Relaxed structures from a DFT study of an adlayer of Cp on Mo(110)

They can include metastable forms and reference structures, such as a clean host or a free molecule. Learned potentials proposed many of the starting structures, and made any amorphous part.

A slab (C10H10Mo100), relaxed in rev-vdW-DF2 with the first 50 atoms held:
120
Lattice="13.6343 0 0 -4.5448 12.8545 0 0 0 25" pbc="T T F"
Mo 0 0 6
Mo 2.727 0 6
Mo 5.454 0 6
Mo 8.181 0 6
Mo 10.907 0 6
Mo -0.909 2.571 6
Mo 1.818 2.571 6
Mo 4.545 2.571 6
Mo 7.272 2.571 6
Mo 9.998 2.571 6
Mo -1.818 5.142 6
Mo 0.909 5.142 6
Mo 3.636 5.142 6
Mo 6.363 5.142 6
Mo 9.089 5.142 6
Mo -2.727 7.713 6
Mo 0 7.713 6
Mo 2.727 7.713 6
Mo 5.454 7.713 6
Mo 8.181 7.713 6
Mo -3.636 10.284 6
Mo -0.909 10.284 6
Mo 1.818 10.284 6
Mo 4.545 10.284 6
Mo 7.272 10.284 6
Mo 0.909 1.286 8.226
Mo 3.636 1.286 8.226
Mo 6.363 1.286 8.226
Mo 9.089 1.286 8.226
Mo 11.816 1.286 8.226
Mo 0 3.856 8.226
Mo 2.727 3.856 8.226
Mo 5.454 3.856 8.226
Mo 8.181 3.856 8.226
Mo 10.907 3.856 8.226
Mo -0.909 6.427 8.226
Mo 1.818 6.427 8.226
Mo 4.545 6.427 8.226
Mo 7.272 6.427 8.226
Mo 9.999 6.427 8.226
Mo -1.818 8.998 8.226
Mo 0.909 8.998 8.226
Mo 3.636 8.998 8.226
Mo 6.363 8.998 8.226
Mo 9.089 8.998 8.226
Mo -2.727 11.569 8.226
Mo 0 11.569 8.226
Mo 2.727 11.569 8.226
Mo 5.454 11.569 8.226
Mo 8.181 11.569 8.226
Mo 5.461 0.004 10.441
Mo 1.812 2.575 10.447
Mo 3.624 5.132 10.42
Mo -0.005 7.712 10.446
Mo 5.441 7.706 10.445
Mo 10.898 7.696 10.415
Mo -0.911 10.272 10.443
Mo 7.273 10.294 10.437
Mo 10.906 0.005 10.463
Mo -0.908 2.569 10.459
Mo 4.544 2.572 10.467
Mo 7.277 2.566 10.453
Mo 9.998 2.577 10.46
Mo -1.814 5.144 10.462
Mo 0.911 5.146 10.455
Mo 6.359 5.136 10.454
Mo 9.076 5.154 10.464
Mo 2.71 7.72 10.461
Mo 8.164 7.726 10.478
Mo 1.82 10.282 10.48
Mo 4.559 10.274 10.462
Mo 9.999 10.274 10.457
Mo -4.531 12.844 10.467
Mo -1.804 12.846 10.474
Mo 3.636 12.851 10.453
Mo 0.915 1.307 12.595
Mo 3.619 1.327 12.566
Mo 6.384 1.303 12.575
Mo 9.101 1.317 12.602
Mo 11.821 1.306 12.602
Mo -0.001 3.842 12.602
Mo 5.472 3.843 12.572
Mo 10.906 3.849 12.599
Mo 2.722 3.873 12.575
Mo 8.176 3.874 12.607
Mo -0.897 6.406 12.575
Mo 1.781 6.436 12.574
Mo 4.555 6.439 12.601
Mo 10.011 6.434 12.562
Mo -1.799 9.012 12.595
Mo 9.108 9.014 12.551
Mo 2.782 11.601 12.558
Mo 5.46 11.627 12.568
Mo 8.208 11.583 12.575
Mo 7.227 6.416 12.705
Mo 0.88 8.99 12.7
Mo 3.659 8.964 12.69
Mo 6.383 9.04 12.695
Mo -2.709 11.538 12.704
Mo 0.03 11.61 12.702
C 5.654 6.687 14.65
C 4.428 7.561 14.644
C -0.72 9.262 14.642
C -1.944 10.142 14.644
C 6.814 7.6 14.759
C 4.913 8.957 14.754
C 0.443 10.175 14.751
C -1.456 11.535 14.76
C 6.345 8.955 14.938
C -0.022 11.53 14.938
H 5.636 5.768 15.241
H 3.564 7.242 15.232
H 7.778 7.283 15.169
H -0.741 8.346 15.238
H -2.807 9.826 15.236
H 4.304 9.77 15.164
H 1.403 9.856 15.17
H -2.066 12.343 15.176
H 6.911 9.753 15.415
H 0.544 12.321 15.426

A slab (C15H15Mo100), relaxed in rev-vdW-DF2 with the first 50 atoms held:
130
Lattice="13.6343 0 0 -4.5448 12.8545 0 0 0 25" pbc="T T F"
Mo 0 0 6
Mo 2.727 0 6
Mo 5.454 0 6
Mo 8.181 0 6
Mo 10.907 0 6
Mo -0.909 2.571 6
Mo 1.818 2.571 6
Mo 4.545 2.571 6
Mo 7.272 2.571 6
Mo 9.998 2.571 6
Mo -1.818 5.142 6
Mo 0.909 5.142 6
Mo 3.636 5.142 6
Mo 6.363 5.142 6
Mo 9.089 5.142 6
Mo -2.727 7.713 6
Mo 0 7.713 6
Mo 2.727 7.713 6
Mo 5.454 7.713 6
Mo 8.181 7.713 6
Mo -3.636 10.284 6
Mo -0.909 10.284 6
Mo 1.818 10.284 6
Mo 4.545 10.284 6
Mo 7.272 10.284 6
Mo 0.909 1.286 8.226
Mo 3.636 1.286 8.226
Mo 6.363 1.286 8.226
Mo 9.089 1.286 8.226
Mo 11.816 1.286 8.226
Mo 0 3.856 8.226
Mo 2.727 3.856 8.226
Mo 5.454 3.856 8.226
Mo 8.181 3.856 8.226
Mo 10.907 3.856 8.226
Mo -0.909 6.427 8.226
Mo 1.818 6.427 8.226
Mo 4.545 6.427 8.226
Mo 7.272 6.427 8.226
Mo 9.999 6.427 8.226
Mo -1.818 8.998 8.226
Mo 0.909 8.998 8.226
Mo 3.636 8.998 8.226
Mo 6.363 8.998 8.226
Mo 9.089 8.998 8.226
Mo -2.727 11.569 8.226
Mo 0 11.569 8.226
Mo 2.727 11.569 8.226
Mo 5.454 11.569 8.226
Mo 8.181 11.569 8.226
Mo 10.918 0.006 10.436
Mo 7.261 2.568 10.435
Mo 12.696 2.567 10.439
Mo 0.9 5.121 10.439
Mo 9.093 5.163 10.444
Mo -2.701 7.714 10.431
Mo 2.722 7.701 10.411
Mo -0.922 10.291 10.441
Mo 4.54 10.265 10.444
Mo 5.468 0.001 10.467
Mo 1.81 2.564 10.457
Mo 4.529 2.584 10.464
Mo 9.975 2.581 10.475
Mo 6.385 5.13 10.454
Mo 11.814 5.141 10.457
Mo 3.627 5.153 10.464
Mo 0.017 7.71 10.476
Mo 5.469 7.694 10.463
Mo 8.178 7.725 10.462
Mo 1.809 10.284 10.459
Mo 7.258 10.293 10.47
Mo 9.996 10.275 10.453
Mo 3.651 12.843 10.479
Mo -4.535 12.851 10.47
Mo -1.808 12.853 10.453
Mo 9.082 1.277 12.544
Mo 4.596 6.4 12.538
Mo 0.879 9.063 12.547
Mo 0.937 1.267 12.579
Mo 3.612 1.288 12.605
Mo 6.35 1.274 12.569
Mo 11.825 1.295 12.555
Mo 5.423 3.843 12.557
Mo 0.007 3.879 12.619
Mo 10.001 6.412 12.613
Mo -1.823 9.02 12.571
Mo 3.657 9.029 12.576
Mo 9.095 9.029 12.567
Mo -2.695 11.574 12.61
Mo -0.002 11.581 12.607
Mo 8.227 11.574 12.569
Mo 8.147 3.83 12.7
Mo 2.682 3.851 12.707
Mo 10.866 3.881 12.668
Mo -0.868 6.414 12.662
Mo 7.316 6.44 12.708
Mo 1.852 6.468 12.667
Mo 6.334 8.989 12.705
Mo 2.735 11.53 12.711
Mo 5.49 11.598 12.709
C 1.173 4.148 14.646
C -0.064 5.004 14.648
C 8.852 6.171 14.647
C 4.727 9.24 14.635
C 3.497 10.11 14.642
C 2.321 5.083 14.732
C 10.091 5.318 14.656
C 0.399 6.411 14.731
C 9.629 3.913 14.757
C 7.706 5.236 14.754
C 5.887 10.157 14.758
C 3.979 11.507 14.758
C 8.198 3.891 14.942
C 1.833 6.435 14.904
C 5.413 11.509 14.945
H 3.29 4.785 15.144
H -0.221 7.218 15.136
H 10.255 3.11 15.158
H 6.735 5.534 15.161
H 8.856 7.088 15.243
H 4.713 8.319 15.227
H 2.636 9.793 15.238
H 6.848 9.844 15.176
H 3.361 12.308 15.177
H 1.173 3.241 15.255
H -0.898 4.681 15.278
H 10.927 5.651 15.276
H 7.641 3.086 15.418
H 2.385 7.235 15.395
H 5.975 12.298 15.441

A slab (C15H15Mo100), relaxed in rev-vdW-DF2 with the first 50 atoms held:
130
Lattice="13.6343 0 0 -4.5448 12.8545 0 0 0 25" pbc="T T F"
Mo 0 0 6
Mo 2.727 0 6
Mo 5.454 0 6
Mo 8.181 0 6
Mo 10.907 0 6
Mo -0.909 2.571 6
Mo 1.818 2.571 6
Mo 4.545 2.571 6
Mo 7.272 2.571 6
Mo 9.998 2.571 6
Mo -1.818 5.142 6
Mo 0.909 5.142 6
Mo 3.636 5.142 6
Mo 6.363 5.142 6
Mo 9.089 5.142 6
Mo -2.727 7.713 6
Mo 0 7.713 6
Mo 2.727 7.713 6
Mo 5.454 7.713 6
Mo 8.181 7.713 6
Mo -3.636 10.284 6
Mo -0.909 10.284 6
Mo 1.818 10.284 6
Mo 4.545 10.284 6
Mo 7.272 10.284 6
Mo 0.909 1.286 8.226
Mo 3.636 1.286 8.226
Mo 6.363 1.286 8.226
Mo 9.089 1.286 8.226
Mo 11.816 1.286 8.226
Mo 0 3.856 8.226
Mo 2.727 3.856 8.226
Mo 5.454 3.856 8.226
Mo 8.181 3.856 8.226
Mo 10.907 3.856 8.226
Mo -0.909 6.427 8.226
Mo 1.818 6.427 8.226
Mo 4.545 6.427 8.226
Mo 7.272 6.427 8.226
Mo 9.999 6.427 8.226
Mo -1.818 8.998 8.226
Mo 0.909 8.998 8.226
Mo 3.636 8.998 8.226
Mo 6.363 8.998 8.226
Mo 9.089 8.998 8.226
Mo -2.727 11.569 8.226
Mo 0 11.569 8.226
Mo 2.727 11.569 8.226
Mo 5.454 11.569 8.226
Mo 8.181 11.569 8.226
Mo 2.739 0.012 10.443
Mo 10.909 0.002 10.438
Mo 4.53 2.601 10.439
Mo 12.717 2.56 10.445
Mo 0.898 5.126 10.442
Mo 9.098 5.157 10.443
Mo -2.694 7.709 10.439
Mo 2.731 7.718 10.442
Mo 5.458 0.014 10.459
Mo 1.812 2.572 10.46
Mo 7.266 2.56 10.452
Mo 9.986 2.58 10.468
Mo -1.814 5.137 10.459
Mo 6.378 5.129 10.459
Mo 3.62 5.159 10.454
Mo 0.022 7.703 10.455
Mo 5.473 7.7 10.465
Mo 8.193 7.721 10.459
Mo -0.926 10.293 10.459
Mo 1.8 10.298 10.464
Mo 4.536 10.272 10.464
Mo 7.259 10.291 10.456
Mo 9.99 10.275 10.452
Mo -4.532 12.846 10.468
Mo 3.647 12.846 10.456
Mo 5.409 3.859 12.544
Mo -1.8 8.957 12.544
Mo 9.101 1.219 12.564
Mo 3.615 1.27 12.616
Mo 6.375 1.266 12.559
Mo 11.799 1.26 12.566
Mo 0.011 3.871 12.621
Mo 4.596 6.441 12.551
Mo 9.992 6.403 12.615
Mo 3.647 9.014 12.584
Mo 6.365 8.995 12.599
Mo 9.067 9.003 12.558
Mo 0.904 9.05 12.551
Mo 2.721 11.57 12.599
Mo 5.442 11.553 12.62
Mo 8.114 11.56 12.564
Mo 0.932 1.248 12.667
Mo 8.155 3.818 12.695
Mo 2.688 3.892 12.671
Mo 10.863 3.865 12.667
Mo -0.863 6.402 12.67
Mo 7.312 6.426 12.708
Mo 1.848 6.47 12.692
Mo -2.754 11.531 12.694
Mo -0.014 11.606 12.708
C 1.136 4.157 14.645
C -0.094 5.025 14.645
C 1.383 0.08 14.747
C 3.772 0.09 14.651
C 2.559 0.978 14.656
C 9.615 3.902 14.745
C 2.295 5.08 14.738
C 7.686 5.218 14.746
C 10.07 5.311 14.655
C 8.829 6.158 14.651
C 0.388 6.425 14.74
C -1.279 11.555 14.746
C 8.183 3.872 14.931
C 1.819 6.431 14.931
C -2.714 11.575 14.932
H 0.416 0.403 15.146
H 10.242 3.098 15.144
H 3.266 4.774 15.139
H -0.225 7.239 15.138
H 6.715 5.513 15.155
H -0.678 10.737 15.155
H 4.635 0.391 15.252
H 2.596 1.875 15.28
H 1.113 3.266 15.277
H -0.926 4.705 15.277
H 10.903 5.644 15.28
H 8.825 7.072 15.251
H 7.636 3.066 15.416
H 2.383 7.231 15.407
H -3.292 10.79 15.416

A slab (C15H15Mo100), relaxed in rev-vdW-DF2 with the first 50 atoms held:
130
Lattice="13.6343 0 0 -4.5448 12.8545 0 0 0 25" pbc="T T F"
Mo 0 0 6
Mo 2.727 0 6
Mo 5.454 0 6
Mo 8.181 0 6
Mo 10.907 0 6
Mo -0.909 2.571 6
Mo 1.818 2.571 6
Mo 4.545 2.571 6
Mo 7.272 2.571 6
Mo 9.998 2.571 6
Mo -1.818 5.142 6
Mo 0.909 5.142 6
Mo 3.636 5.142 6
Mo 6.363 5.142 6
Mo 9.089 5.142 6
Mo -2.727 7.713 6
Mo 0 7.713 6
Mo 2.727 7.713 6
Mo 5.454 7.713 6
Mo 8.181 7.713 6
Mo -3.636 10.284 6
Mo -0.909 10.284 6
Mo 1.818 10.284 6
Mo 4.545 10.284 6
Mo 7.272 10.284 6
Mo 0.909 1.286 8.226
Mo 3.636 1.286 8.226
Mo 6.363 1.286 8.226
Mo 9.089 1.286 8.226
Mo 11.816 1.286 8.226
Mo 0 3.856 8.226
Mo 2.727 3.856 8.226
Mo 5.454 3.856 8.226
Mo 8.181 3.856 8.226
Mo 10.907 3.856 8.226
Mo -0.909 6.427 8.226
Mo 1.818 6.427 8.226
Mo 4.545 6.427 8.226
Mo 7.272 6.427 8.226
Mo 9.999 6.427 8.226
Mo -1.818 8.998 8.226
Mo 0.909 8.998 8.226
Mo 3.636 8.998 8.226
Mo 6.363 8.998 8.226
Mo 9.089 8.998 8.226
Mo -2.727 11.569 8.226
Mo 0 11.569 8.226
Mo 2.727 11.569 8.226
Mo 5.454 11.569 8.226
Mo 8.181 11.569 8.226
Mo 2.735 0.009 10.446
Mo 1.806 2.56 10.429
Mo 10.001 2.575 10.438
Mo -1.818 5.141 10.444
Mo 3.631 5.127 10.444
Mo 5.459 7.723 10.446
Mo 8.174 7.697 10.429
Mo 1.807 10.269 10.408
Mo 9.986 10.274 10.444
Mo 3.632 12.849 10.44
Mo 10.908 0.001 10.481
Mo 4.554 2.554 10.464
Mo 7.272 2.571 10.482
Mo 12.721 2.572 10.458
Mo 0.902 5.144 10.454
Mo 9.092 5.138 10.458
Mo 6.349 5.154 10.463
Mo -2.723 7.707 10.454
Mo 0.002 7.715 10.471
Mo 2.74 7.705 10.479
Mo -0.921 10.294 10.479
Mo 4.534 10.285 10.451
Mo 7.253 10.287 10.463
Mo -4.529 12.846 10.463
Mo 0.914 12.845 10.451
Mo 0.912 1.342 12.553
Mo 3.669 1.272 12.56
Mo 11.861 1.306 12.559
Mo -0.021 3.89 12.574
Mo 2.737 3.88 12.602
Mo 8.186 3.905 12.559
Mo 10.922 3.877 12.58
Mo -0.902 6.438 12.609
Mo 7.324 6.449 12.553
Mo 10.038 6.418 12.575
Mo 0.923 9.019 12.555
Mo 3.641 9.028 12.554
Mo 6.339 9.025 12.56
Mo 9.108 9.015 12.602
Mo 0.027 11.584 12.554
Mo 2.745 11.597 12.593
Mo 6.376 1.264 12.706
Mo 9.119 1.327 12.713
Mo 5.42 3.873 12.695
Mo 1.83 6.388 12.711
Mo 4.574 6.46 12.7
Mo -1.86 8.996 12.711
Mo 8.208 11.543 12.694
Mo -2.705 11.607 12.7
Mo 5.428 11.574 12.706
C 3.833 4.133 14.643
C 8.98 10.133 14.643
C 3.833 11.829 14.643
C 2.603 12.7 14.642
C 2.603 5.002 14.653
C 10.21 9.263 14.653
C 9.459 11.531 14.75
C 7.631 1.243 14.757
C 4.992 5.05 14.751
C 3.083 6.398 14.758
C -2.268 10.182 14.758
C 4.992 12.746 14.759
C 9.065 1.247 14.944
C 4.519 6.403 14.937
C -2.742 11.536 14.937
H 7.018 2.045 15.179
H 3.818 3.211 15.233
H 1.743 4.681 15.247
H 5.959 4.742 15.161
H 2.467 7.202 15.173
H 10.194 8.345 15.246
H 8.116 9.812 15.232
H -1.305 9.869 15.174
H 3.815 10.91 15.236
H 8.845 12.341 15.158
H 1.744 12.38 15.238
H 5.95 12.433 15.183
H 9.624 2.035 15.444
H 5.08 7.196 15.426
H -2.183 12.331 15.427

A slab (C15H15Mo100), relaxed in rev-vdW-DF2 with the first 50 atoms held:
130
Lattice="13.6343 0 0 -4.5448 12.8545 0 0 0 25" pbc="T T F"
Mo 0 0 6
Mo 2.727 0 6
Mo 5.454 0 6
Mo 8.181 0 6
Mo 10.907 0 6
Mo -0.909 2.571 6
Mo 1.818 2.571 6
Mo 4.545 2.571 6
Mo 7.272 2.571 6
Mo 9.998 2.571 6
Mo -1.818 5.142 6
Mo 0.909 5.142 6
Mo 3.636 5.142 6
Mo 6.363 5.142 6
Mo 9.089 5.142 6
Mo -2.727 7.713 6
Mo 0 7.713 6
Mo 2.727 7.713 6
Mo 5.454 7.713 6
Mo 8.181 7.713 6
Mo -3.636 10.284 6
Mo -0.909 10.284 6
Mo 1.818 10.284 6
Mo 4.545 10.284 6
Mo 7.272 10.284 6
Mo 0.909 1.286 8.226
Mo 3.636 1.286 8.226
Mo 6.363 1.286 8.226
Mo 9.089 1.286 8.226
Mo 11.816 1.286 8.226
Mo 0 3.856 8.226
Mo 2.727 3.856 8.226
Mo 5.454 3.856 8.226
Mo 8.181 3.856 8.226
Mo 10.907 3.856 8.226
Mo -0.909 6.427 8.226
Mo 1.818 6.427 8.226
Mo 4.545 6.427 8.226
Mo 7.272 6.427 8.226
Mo 9.999 6.427 8.226
Mo -1.818 8.998 8.226
Mo 0.909 8.998 8.226
Mo 3.636 8.998 8.226
Mo 6.363 8.998 8.226
Mo 9.089 8.998 8.226
Mo -2.727 11.569 8.226
Mo 0 11.569 8.226
Mo 2.727 11.569 8.226
Mo 5.454 11.569 8.226
Mo 8.181 11.569 8.226
Mo 2.735 0.008 10.443
Mo 8.192 0.016 10.446
Mo 1.802 2.557 10.428
Mo 10.008 2.584 10.416
Mo -1.817 5.143 10.442
Mo 3.629 5.124 10.443
Mo 5.458 7.723 10.443
Mo 8.173 7.693 10.428
Mo 1.814 10.278 10.427
Mo 9.984 10.271 10.444
Mo 4.554 2.553 10.464
Mo 7.263 2.585 10.461
Mo 12.72 2.573 10.459
Mo 0.903 5.144 10.455
Mo 9.093 5.137 10.459
Mo 6.346 5.152 10.469
Mo -2.723 7.707 10.455
Mo 0.002 7.716 10.473
Mo 2.74 7.704 10.476
Mo -0.922 10.294 10.476
Mo 4.524 10.3 10.473
Mo 7.251 10.286 10.464
Mo -4.53 12.842 10.469
Mo 0.932 12.84 10.473
Mo 6.379 12.851 10.461
Mo 3.644 1.272 12.546
Mo 3.629 9.004 12.547
Mo 6.347 9.002 12.546
Mo 0.008 11.564 12.547
Mo 0.903 1.333 12.553
Mo 9.083 1.276 12.602
Mo 11.837 1.296 12.563
Mo -0.026 3.89 12.576
Mo 2.736 3.876 12.601
Mo 8.184 3.88 12.563
Mo 10.91 3.86 12.582
Mo -0.913 6.423 12.609
Mo 7.318 6.438 12.552
Mo 10.039 6.414 12.576
Mo 0.906 8.994 12.558
Mo 9.106 9.013 12.601
Mo 6.407 1.306 12.713
Mo 5.426 3.849 12.709
Mo 1.833 6.386 12.714
Mo 4.571 6.452 12.703
Mo -1.863 8.999 12.715
Mo 2.708 11.543 12.705
Mo 8.183 11.541 12.708
Mo -2.713 11.602 12.703
Mo 5.458 11.618 12.713
C 9.221 0.167 14.648
C 7.99 1.037 14.647
C 3.831 4.12 14.645
C 8.971 10.127 14.644
C 2.604 4.994 14.653
C 10.204 9.261 14.653
C 6.833 0.118 14.762
C 4.994 5.032 14.756
C 3.092 6.389 14.757
C -2.277 10.186 14.758
C 9.444 11.528 14.755
C 4.197 11.624 14.763
C 4.527 6.388 14.939
C -2.757 11.539 14.939
C 2.764 11.621 14.947
H 5.87 0.431 15.177
H 10.08 0.492 15.242
H 8.009 1.955 15.241
H 3.812 3.2 15.235
H 5.958 4.716 15.167
H 2.478 7.196 15.169
H 8.109 9.803 15.235
H -1.313 9.877 15.172
H 4.813 10.82 15.178
H 8.824 12.331 15.166
H 1.745 4.679 15.251
H 10.193 8.347 15.252
H 5.091 7.177 15.433
H 2.202 10.826 15.433
H -2.202 12.334 15.433

A slab (C20H20Mo100), relaxed in rev-vdW-DF2 with the first 50 atoms held:
140
Lattice="13.6343 0 0 -4.5448 12.8545 0 0 0 25" pbc="T T F"
Mo 0 0 6
Mo 2.727 0 6
Mo 5.454 0 6
Mo 8.181 0 6
Mo 10.907 0 6
Mo -0.909 2.571 6
Mo 1.818 2.571 6
Mo 4.545 2.571 6
Mo 7.272 2.571 6
Mo 9.998 2.571 6
Mo -1.818 5.142 6
Mo 0.909 5.142 6
Mo 3.636 5.142 6
Mo 6.363 5.142 6
Mo 9.089 5.142 6
Mo -2.727 7.713 6
Mo 0 7.713 6
Mo 2.727 7.713 6
Mo 5.454 7.713 6
Mo 8.181 7.713 6
Mo -3.636 10.284 6
Mo -0.909 10.284 6
Mo 1.818 10.284 6
Mo 4.545 10.284 6
Mo 7.272 10.284 6
Mo 0.909 1.286 8.226
Mo 3.636 1.286 8.226
Mo 6.363 1.286 8.226
Mo 9.089 1.286 8.226
Mo 11.816 1.286 8.226
Mo 0 3.856 8.226
Mo 2.727 3.856 8.226
Mo 5.454 3.856 8.226
Mo 8.181 3.856 8.226
Mo 10.907 3.856 8.226
Mo -0.909 6.427 8.226
Mo 1.818 6.427 8.226
Mo 4.545 6.427 8.226
Mo 7.272 6.427 8.226
Mo 9.999 6.427 8.226
Mo -1.818 8.998 8.226
Mo 0.909 8.998 8.226
Mo 3.636 8.998 8.226
Mo 6.363 8.998 8.226
Mo 9.089 8.998 8.226
Mo -2.727 11.569 8.226
Mo 0 11.569 8.226
Mo 2.727 11.569 8.226
Mo 5.454 11.569 8.226
Mo 8.181 11.569 8.226
Mo 2.744 0.012 10.444
Mo 10.913 0.008 10.427
Mo 4.532 2.599 10.437
Mo 7.263 2.56 10.444
Mo 0.895 5.122 10.438
Mo 9.095 5.163 10.444
Mo -2.696 7.711 10.438
Mo 2.72 7.703 10.408
Mo 4.532 10.265 10.446
Mo 9.991 10.271 10.444
Mo 5.469 0.005 10.466
Mo 1.811 2.572 10.46
Mo 9.979 2.58 10.475
Mo 12.714 2.555 10.452
Mo -1.815 5.136 10.46
Mo 6.385 5.127 10.455
Mo 3.627 5.16 10.461
Mo 0.02 7.71 10.461
Mo 5.47 7.697 10.463
Mo 8.18 7.729 10.466
Mo -0.93 10.3 10.455
Mo 1.797 10.293 10.463
Mo 7.25 10.296 10.476
Mo -4.53 12.84 10.475
Mo 3.655 12.839 10.476
Mo 9.09 1.271 12.543
Mo 5.419 3.853 12.545
Mo 4.602 6.411 12.535
Mo -1.81 8.964 12.545
Mo 0.874 9.047 12.535
Mo 8.167 11.565 12.544
Mo 3.613 1.275 12.617
Mo 6.374 1.282 12.551
Mo 11.814 1.282 12.552
Mo 0.014 3.876 12.631
Mo 9.996 6.402 12.617
Mo 3.656 9.027 12.578
Mo 9.083 9.008 12.551
Mo 0.942 1.251 12.676
Mo 8.148 3.828 12.701
Mo 2.688 3.888 12.67
Mo 10.864 3.876 12.676
Mo -0.866 6.402 12.67
Mo 7.312 6.433 12.712
Mo 1.852 6.475 12.663
Mo 6.325 8.982 12.714
Mo -2.743 11.53 12.702
Mo 2.725 11.528 12.714
Mo -0.008 11.61 12.712
Mo 5.474 11.598 12.715
C 3.763 0.109 14.645
C 1.159 4.191 14.639
C -0.071 5.062 14.639
C 8.848 6.154 14.645
C 4.723 9.23 14.637
C 3.491 10.101 14.637
C 1.373 0.078 14.749
C 2.541 0.989 14.655
C 9.613 3.89 14.749
C 2.32 5.115 14.72
C 7.696 5.225 14.748
C 10.084 5.294 14.655
C 0.415 6.465 14.719
C -1.275 11.568 14.749
C 5.881 10.148 14.761
C 3.972 11.499 14.761
C 8.18 3.875 14.938
C 1.849 6.469 14.901
C -2.709 11.576 14.938
C 5.406 11.501 14.951
H 3.292 4.809 15.122
H -0.195 7.279 15.122
H 0.406 0.394 15.153
H 4.621 0.421 15.248
H 10.233 3.083 15.154
H 6.727 5.529 15.157
H 8.856 7.067 15.249
H 4.705 8.312 15.235
H 2.632 9.78 15.235
H 6.84 9.832 15.183
H -0.666 10.756 15.158
H 3.355 12.299 15.183
H 2.57 1.881 15.286
H 1.141 3.309 15.286
H -0.897 4.752 15.286
H 10.916 5.618 15.286
H 7.624 3.077 15.427
H 2.412 7.264 15.389
H -3.277 10.787 15.427
H 5.964 12.289 15.454

A slab (C20H20Mo100), relaxed in rev-vdW-DF2 with the first 50 atoms held:
140
Lattice="13.6343 0 0 -4.5448 12.8545 0 0 0 25" pbc="T T F"
Mo 0 0 6
Mo 2.727 0 6
Mo 5.454 0 6
Mo 8.181 0 6
Mo 10.907 0 6
Mo -0.909 2.571 6
Mo 1.818 2.571 6
Mo 4.545 2.571 6
Mo 7.272 2.571 6
Mo 9.998 2.571 6
Mo -1.818 5.142 6
Mo 0.909 5.142 6
Mo 3.636 5.142 6
Mo 6.363 5.142 6
Mo 9.089 5.142 6
Mo -2.727 7.713 6
Mo 0 7.713 6
Mo 2.727 7.713 6
Mo 5.454 7.713 6
Mo 8.181 7.713 6
Mo -3.636 10.284 6
Mo -0.909 10.284 6
Mo 1.818 10.284 6
Mo 4.545 10.284 6
Mo 7.272 10.284 6
Mo 0.909 1.286 8.226
Mo 3.636 1.286 8.226
Mo 6.363 1.286 8.226
Mo 9.089 1.286 8.226
Mo 11.816 1.286 8.226
Mo 0 3.856 8.226
Mo 2.727 3.856 8.226
Mo 5.454 3.856 8.226
Mo 8.181 3.856 8.226
Mo 10.907 3.856 8.226
Mo -0.909 6.427 8.226
Mo 1.818 6.427 8.226
Mo 4.545 6.427 8.226
Mo 7.272 6.427 8.226
Mo 9.999 6.427 8.226
Mo -1.818 8.998 8.226
Mo 0.909 8.998 8.226
Mo 3.636 8.998 8.226
Mo 6.363 8.998 8.226
Mo 9.089 8.998 8.226
Mo -2.727 11.569 8.226
Mo 0 11.569 8.226
Mo 2.727 11.569 8.226
Mo 5.454 11.569 8.226
Mo 8.181 11.569 8.226
Mo 10.919 0.003 10.437
Mo 4.543 2.592 10.447
Mo 7.271 2.557 10.44
Mo 12.702 2.564 10.443
Mo 0.901 5.119 10.437
Mo 9.095 5.16 10.447
Mo -2.7 7.713 10.439
Mo 2.726 7.704 10.407
Mo -0.932 10.279 10.424
Mo 4.536 10.268 10.448
Mo 9.985 10.275 10.442
Mo 5.459 0.007 10.495
Mo 1.814 2.552 10.463
Mo 9.98 2.58 10.48
Mo -1.817 5.141 10.459
Mo 6.388 5.128 10.458
Mo 3.626 5.155 10.455
Mo 0.022 7.708 10.465
Mo 5.471 7.697 10.463
Mo 8.181 7.73 10.466
Mo 1.797 10.295 10.466
Mo 7.258 10.297 10.475
Mo -1.806 12.831 10.453
Mo 3.653 12.85 10.479
Mo -4.538 12.851 10.467
Mo 9.089 1.275 12.548
Mo 5.436 3.886 12.53
Mo 4.599 6.411 12.538
Mo -1.799 8.976 12.545
Mo 0.886 9.039 12.545
Mo 0.912 1.263 12.598
Mo 6.351 1.254 12.604
Mo 11.832 1.28 12.563
Mo 0.01 3.879 12.621
Mo 9.995 6.409 12.621
Mo 3.666 9.017 12.582
Mo 9.109 9.053 12.56
Mo -2.675 11.613 12.642
Mo 8.224 11.571 12.572
Mo 3.648 1.376 12.674
Mo 8.149 3.816 12.699
Mo 2.689 3.893 12.686
Mo 10.873 3.881 12.672
Mo -0.86 6.407 12.666
Mo 7.327 6.45 12.714
Mo 1.857 6.469 12.671
Mo 6.338 8.984 12.718
Mo 2.776 11.504 12.705
Mo 5.493 11.598 12.72
Mo -0.007 11.495 12.761
C 2.412 0.355 14.571
C 1.189 4.145 14.645
C -0.055 4.996 14.649
C 8.849 6.157 14.646
C 4.71 9.234 14.642
C 3.487 10.116 14.644
C -1.499 11.827 14.641
C 4.745 0.628 14.705
C 2.334 5.086 14.736
C 10.09 5.301 14.654
C 0.408 6.405 14.73
C 3.48 1.339 14.83
C 9.627 3.896 14.755
C 7.701 5.221 14.751
C 5.878 10.142 14.763
C 3.981 11.509 14.77
C -0.037 12.025 14.848
C 8.194 3.875 14.94
C 1.84 6.435 14.912
H 1.432 0.524 15.045
C 5.416 11.498 14.958
H 5.681 1.079 15.075
H 3.306 4.799 15.149
H -0.216 7.212 15.127
H 10.25 3.094 15.164
H 6.733 5.519 15.164
H 4.687 8.316 15.239
H 2.619 9.803 15.234
H 6.836 9.818 15.182
H -1.984 11.029 15.216
H 3.375 12.313 15.2
H 1.187 3.242 15.263
H -0.88 4.673 15.29
H 10.924 5.63 15.28
H 8.854 7.068 15.251
H 3.339 2.243 15.423
H 7.644 3.075 15.43
H 2.389 7.237 15.404
H 5.984 12.278 15.46
H 0.51 11.438 15.593
